Relaxed point defects in Be2GeSiAs4 (P21)

Each is one defect in a periodic cell, named by the atoms that it adds and removes. Nearby atoms may have rearranged, and its site needn't be the most stable one. Unless it was free, the lattice is the bulk crystal's, which may come from another functional.

One interstitial H atom (As32Be16Ge8HSi8, charge +1), loosely relaxed in r2SCAN+rVV10:
65
Lattice="7.5246 -6.2385 6.5287 7.5246 6.2385 6.5287 -7.5463 -6.2385 6.5274" pbc="T T T"
As 0.883 -0.853 2.824
Si 2.837 -0.004 3.817
Ge -0.832 -3.065 5.947
As 6.467 -0.673 5.943
Be 2.875 -3.123 5.966
Ge 6.566 -3.098 5.979
As 2.928 -0.863 6.001
Ge 6.589 3.142 6.021
Be -2.895 -6.31 7.075
Ge -6.595 -6.227 7.089
Ge 0.956 -6.223 7.082
Be 4.689 -6.247 7.101
As 4.612 -3.992 7.072
As 1.109 -3.796 7.144
Ge 0.957 0.031 7.086
Be 4.683 -0.007 7.106
As 4.6 2.251 7.073
As -2.726 -4.01 7.177
As -2.774 -6.976 9.221
As 4.766 -6.978 9.225
As 4.764 -0.749 9.224
Si 4.716 3.129 9.247
As 0.87 -7.092 9.341
Be 0.955 -3.105 9.26
Si 4.707 -3.123 9.25
Be 8.494 -3.103 9.268
As 0.866 -0.853 9.34
Be 8.495 3.128 9.262
Si -2.795 -3.096 9.368
As 8.41 -0.852 9.355
As 6.66 -3.969 10.247
As 6.66 2.256 10.241
Be -0.954 -6.239 10.345
Si 2.823 -6.229 10.314
Be 6.58 -6.224 10.337
As -0.847 -3.981 10.296
Si 2.822 -0.017 10.328
Be 6.575 -0.001 10.343
As 2.77 -3.859 10.369
As 10.305 -3.866 10.38
Si 10.359 0.007 10.352
As 10.304 2.38 10.378
Be 2.596 -9.311 12.35
As 2.887 -7.071 12.513
As 6.472 -6.897 12.465
Be 2.836 -3.137 12.495
Ge 6.56 -3.099 12.506
Be 10.364 -3.123 12.503
As 2.889 -0.873 12.511
As 10.455 -0.868 12.529
As 6.464 -0.665 12.468
As 13.998 -0.673 12.469
H 3.905 -9.107 13.174
Be 4.675 -6.259 13.629
Ge 0.913 -6.208 13.628
As 4.592 -3.993 13.599
As 1.013 -10.041 13.678
As 1.053 -3.789 13.671
As 8.568 -3.783 13.651
As 4.752 -6.973 15.761
Si 4.69 -3.123 15.781
Be 8.461 -3.11 15.77
As 6.646 -3.971 16.777
As 10.295 -3.883 16.847
Be 6.573 -6.226 16.873

One interstitial H atom (As32Be16Ge8HSi8, charge -1), loosely relaxed in r2SCAN+rVV10:
65
Lattice="7.5246 -6.2385 6.5287 7.5246 6.2385 6.5287 -7.5463 -6.2385 6.5274" pbc="T T T"
As 0.804 -0.898 2.798
Si 2.812 0.175 3.376
As 2.933 -0.797 5.789
As 6.477 -0.677 5.948
Ge -0.982 -3.091 6.019
Be 2.837 -3.05 5.951
Ge 6.579 -3.105 6.005
Ge 6.552 3.136 5.974
Ge 1.023 0 7.025
Be 4.637 -0.028 7.048
Be -2.824 -6.28 7.096
Ge -6.622 -6.248 7.08
Ge 0.944 -6.196 7.076
Be 4.687 -6.229 7.09
As -2.959 -4.021 7.089
As 4.575 -3.97 7.063
As 1.055 -3.765 7.122
As 4.59 2.246 7.085
H -4.736 -5.46 8.468
As -2.687 -7.036 9.202
As 4.759 -6.989 9.216
As 4.74 -0.748 9.196
As 0.868 -7.094 9.338
Si -2.88 -3.108 9.268
Be 0.934 -3.116 9.256
Si 4.682 -3.124 9.252
Be 8.492 -3.096 9.279
As 0.873 -0.855 9.311
As 8.402 -0.842 9.335
Si 4.701 3.107 9.263
Be 8.459 3.098 9.26
As -0.909 -3.978 10.242
As 6.642 -3.98 10.242
Si 2.821 -6.253 10.328
Be 6.554 -6.245 10.349
Si 2.814 -0.021 10.341
Be 6.56 0.001 10.312
Si 10.355 0.005 10.345
As 6.635 2.254 10.283
Be -0.942 -6.244 10.352
As 2.75 -3.877 10.376
As 10.295 2.379 10.372
As 10.285 -3.77 10.473
As 6.477 -0.675 12.429
As 13.974 -0.677 12.422
Be 2.816 -9.392 12.499
As 2.92 -7.123 12.513
As 6.481 -6.902 12.482
Be 2.815 -3.13 12.499
Ge 6.56 -3.106 12.504
As 2.908 -0.877 12.53
As 10.449 -0.838 12.547
Be 10.354 -3.085 12.571
Ge 0.946 -6.223 13.602
Be 4.677 -6.243 13.614
As 4.58 -3.989 13.596
As 1.039 -10.062 13.682
As 1.02 -3.796 13.652
As 8.552 -3.799 13.672
As 4.733 -6.974 15.732
Si 4.7 -3.14 15.788
Be 8.455 -3.123 15.791
Be 6.563 -6.248 16.834
As 6.643 -3.994 16.797
As 10.279 -3.878 16.898
